Relaxed surfaces of TiW2B4 (P42/mmc)

Miller indices refer to the conventional cell with roughly a = 3.1 Å, c = 13.7 Å. A slab's termination, or an adsorbate's site, needn't be the most stable one. Unless it was free, the lattice is the bulk crystal's, which may come from another functional.

A (112) slab (40 B, 10 Ti and 20 W atoms), relaxed in r2SCAN:
70
Lattice="4.4138 0 0 0 14.3887 0 0 0 24.1308" pbc="T T F"
B 3.274 0.855 7.414
B 3.347 8.049 7.414
B 4.391 4.98 7.618
B 2.229 12.174 7.618
W 1.065 1.4 7.781
B 0.011 6.672 7.761
W 1.142 8.594 7.781
B 2.196 13.867 7.761
Ti 2.247 5.853 7.898
Ti 4.374 13.048 7.898
B 1.119 3.774 8.056
B 1.088 10.968 8.056
W 3.312 3.095 8.172
W 3.308 10.289 8.172
B 1.091 0.026 9.476
B 1.116 7.22 9.476
W 3.28 0.705 9.743
B 2.202 4.334 9.69
W 3.341 7.9 9.743
B 0.005 11.529 9.69
Ti 0.017 5.159 9.985
Ti 2.19 12.354 9.985
W 1.096 2.406 10.184
B 2.221 5.981 10.216
W 1.111 9.6 10.184
B 4.4 13.176 10.216
B 3.302 3.099 10.441
B 3.319 10.294 10.441
B 3.323 6.55 11.597
B 3.298 13.744 11.597
W 1.082 0.069 11.796
B 4.403 3.658 11.8
W 1.125 7.264 11.796
B 2.218 10.852 11.8
Ti 2.207 4.486 12.065
Ti 0 11.681 12.065
W 3.289 1.709 12.335
B 0.011 5.315 12.331
W 3.332 8.903 12.335
B 2.196 12.509 12.331
B 1.091 2.423 12.533
B 1.116 9.618 12.533
B 1.112 5.873 13.69
B 1.095 13.068 13.69
B 2.193 2.991 13.915
W 3.318 6.567 13.947
B 0.014 10.186 13.915
W 3.303 13.762 13.947
Ti 4.397 3.813 14.145
Ti 2.224 11.008 14.145
W 1.073 1.073 14.388
B 2.212 4.638 14.441
W 1.134 8.268 14.388
B 4.408 11.833 14.441
B 3.298 1.752 14.655
B 3.323 8.947 14.655
W 1.101 5.878 15.959
W 1.106 13.072 15.959
B 3.295 5.199 16.075
B 3.326 12.393 16.075
Ti 2.167 3.119 16.233
Ti 0.04 10.314 16.233
W 3.272 0.378 16.35
B 4.403 2.3 16.37
W 3.349 7.573 16.35
B 2.218 9.495 16.37
B 0.022 3.993 16.513
B 2.184 11.187 16.513
B 1.067 0.924 16.717
B 1.14 8.118 16.717

A (110) slab (40 B, 10 Ti and 20 W atoms), relaxed in r2SCAN:
70
Lattice="4.4138 0 0 0 13.695 0 0 0 25.7746" pbc="T T F"
B 2.212 6.016 7.448
B 2.212 7.679 7.448
Ti 0.051 6.847 7.504
B 3.321 4.927 8.14
B 3.321 8.768 8.14
B 1.08 2.003 8.462
W 1.098 4.362 8.516
W 1.098 9.333 8.516
B 1.08 11.692 8.462
W 3.267 2.645 8.64
W 3.267 11.05 8.64
B 0.013 0.866 9.302
B 0.013 12.829 9.302
Ti 2.183 0 9.497
B 0.015 5.993 9.632
B 0.015 7.702 9.632
Ti 2.232 6.847 9.668
W 3.315 4.295 10.648
W 3.315 9.4 10.648
B 3.318 1.796 10.654
W 1.093 2.549 10.722
B 1.11 5.027 10.692
B 1.11 8.668 10.692
W 1.093 11.146 10.722
B 3.318 11.899 10.654
Ti 4.412 0 11.729
B 2.21 0.864 11.736
B 2.21 12.831 11.736
B 2.207 5.979 11.828
Ti 0.019 6.847 11.837
B 2.207 7.716 11.828
B 1.1 1.823 12.887
W 3.297 2.562 12.856
W 1.09 4.286 12.918
B 3.307 5.024 12.888
B 3.307 8.671 12.888
W 1.09 9.409 12.918
W 3.297 11.133 12.856
B 1.1 11.872 12.887
Ti 2.226 0 13.938
B 0 0.868 13.946
B 0 12.827 13.946
B 0.003 5.984 14.038
Ti 2.206 6.847 14.045
B 0.003 7.711 14.038
B 3.317 1.821 15.082
W 1.108 2.553 15.126
W 3.3 4.299 15.053
B 1.111 5.051 15.121
B 1.111 8.644 15.121
W 3.3 9.396 15.053
W 1.108 11.142 15.126
B 3.317 11.874 15.082
Ti 0.025 0 16.106
B 2.222 0.855 16.142
B 2.222 12.84 16.142
Ti 4.39 6.847 16.277
B 2.22 5.981 16.473
B 2.22 7.714 16.473
W 1.061 4.202 17.135
W 1.061 9.493 17.135
W 3.305 2.485 17.259
B 3.287 4.844 17.313
B 3.287 8.851 17.313
W 3.305 11.21 17.259
B 1.114 1.92 17.635
B 1.114 11.775 17.635
Ti 2.258 0 18.271
B 0.005 0.831 18.326
B 0.005 12.864 18.326

A (111) slab (40 B, 10 Ti and 20 W atoms), relaxed in r2SCAN with the first 26 atoms held:
70
Lattice="4.4138 0 0 2.2069 13.8716 0 0 0 25.484" pbc="T T F"
Ti 2.207 5.707 10.777
B 4.414 6.565 10.915
B 3.31 0.56 11.065
W 1.103 1.295 11.183
W 3.31 3.007 11.459
B 1.103 3.742 11.578
B 4.414 11.609 11.728
Ti 2.207 12.467 11.866
B 4.414 13.325 12.004
B 5.517 7.32 12.154
W 3.31 8.056 12.273
W 5.517 9.767 12.549
B 3.31 10.503 12.667
B 2.207 4.498 12.817
Ti 4.414 5.356 12.955
B 2.207 6.214 13.094
B 1.103 0.209 13.244
W 3.31 0.944 13.362
W 1.103 2.656 13.638
B 3.31 3.391 13.756
B 2.207 11.258 13.906
Ti 4.414 12.116 14.045
B 2.207 12.974 14.183
B 3.31 6.969 14.333
W 5.517 7.704 14.451
W 3.31 9.416 14.727
B 4.401 12.348 7.45
Ti 2.149 13.172 7.631
B 2.186 0.128 7.727
B 5.551 8.174 7.82
B 3.295 11.151 7.97
W 3.342 8.782 8.097
W 5.52 10.513 8.23
B 2.219 6.865 8.389
B 2.19 5.159 8.49
B 1.078 1.087 8.619
Ti 4.453 6.067 8.638
W 3.304 1.598 9.056
B 3.333 4.032 9.128
W 1.114 3.388 9.337
B 2.201 11.967 9.568
Ti 4.392 12.808 9.755
B 2.199 13.671 9.852
B 3.311 7.66 9.977
W 5.534 8.384 10.137
W 3.312 10.121 10.33
B 5.517 10.844 10.471
B 4.404 4.841 10.639
B 5.505 10.167 14.862
B 4.408 4.16 15.008
Ti 2.201 5.009 15.105
B 4.424 5.869 15.263
B 5.495 13.711 15.416
W 1.099 0.604 15.514
W 3.291 2.315 15.797
B 1.104 3.043 15.906
B 4.401 10.873 16.334
Ti 2.223 11.767 16.274
W 3.314 7.298 16.582
B 4.394 12.58 16.611
W 5.561 9.018 16.73
B 1.092 6.662 16.801
B 3.335 9.621 17.015
Ti 4.394 4.631 17.278
B 2.238 5.545 17.425
W 3.334 0.342 17.573
B 2.219 3.875 17.601
B 3.314 13.537 17.647
W 1.088 1.982 17.832
B 3.297 2.587 18.131

A (113) slab (48 B, 12 Ti and 24 W atoms), relaxed in r2SCAN:
84
Lattice="4.4138 0 0 2.2069 15.2114 0 0 0 26.4247" pbc="T T F"
B 4.425 4.372 7.419
B 3.355 7.453 7.628
W 3.359 2.484 7.785
Ti 2.273 5.236 7.822
B 4.441 6.041 7.793
B 1.15 3.168 7.89
W 5.561 7.954 8.055
B 2.218 11.518 8.384
B 5.499 10.262 8.634
B 3.278 14.534 8.565
W 3.306 9.583 8.672
Ti 4.365 12.346 8.775
B 2.179 13.173 8.787
W 5.47 15.108 8.957
B 2.21 3.476 9.365
W 1.067 1.479 9.508
B 1.12 6.357 9.545
Ti 4.434 4.256 9.772
B 3.286 2.134 9.944
W 3.349 7.006 9.908
B 2.223 5.037 10.115
B 4.414 10.596 10.346
B 5.495 13.496 10.512
W 5.519 8.619 10.58
Ti 2.187 11.371 10.752
B 3.313 9.272 10.92
W 3.274 14.123 10.862
B 4.396 12.152 11.088
B 4.417 2.487 11.324
B 3.322 5.397 11.539
W 3.285 0.482 11.586
Ti 2.213 3.284 11.724
W 1.121 6.063 11.836
B 1.086 1.155 11.871
B 4.422 4.06 12.106
B 2.212 9.632 12.347
B 3.29 12.525 12.525
W 3.311 7.628 12.595
Ti 4.4 10.418 12.733
W 5.488 13.195 12.826
B 5.52 8.301 12.915
B 2.192 11.198 13.11
B 2.192 1.533 13.315
B 1.106 4.43 13.51
W 3.281 14.748 13.598
Ti 4.4 2.313 13.692
W 3.311 5.103 13.83
B 3.29 0.206 13.9
B 2.212 3.099 14.078
B 4.422 8.671 14.318
W 1.121 6.668 14.589
B 5.5 11.576 14.554
Ti 2.213 9.447 14.701
W 3.285 12.249 14.839
B 3.322 7.334 14.885
B 4.417 10.244 15.101
B 4.396 0.579 15.337
B 3.313 3.459 15.505
W 5.481 13.819 15.562
Ti 2.187 1.36 15.673
W 1.106 4.113 15.845
B 3.288 14.447 15.913
B 4.414 2.135 16.079
B 2.223 7.694 16.31
W 3.349 5.725 16.516
B 3.286 10.597 16.48
Ti 4.434 8.475 16.653
B 1.12 6.374 16.879
W 5.481 11.253 16.917
B 2.21 9.255 17.06
W 3.263 12.835 17.467
Ti 4.365 0.386 17.65
B 4.386 14.77 17.638
B 1.085 2.469 17.791
W 3.306 3.148 17.752
B 5.485 13.408 17.859
B 2.218 1.213 18.04
W 1.147 4.777 18.37
B 5.564 9.563 18.534
B 4.441 6.69 18.631
Ti 2.273 7.496 18.602
W 3.359 10.247 18.64
B 3.355 5.278 18.796
B 4.425 8.359 19.006
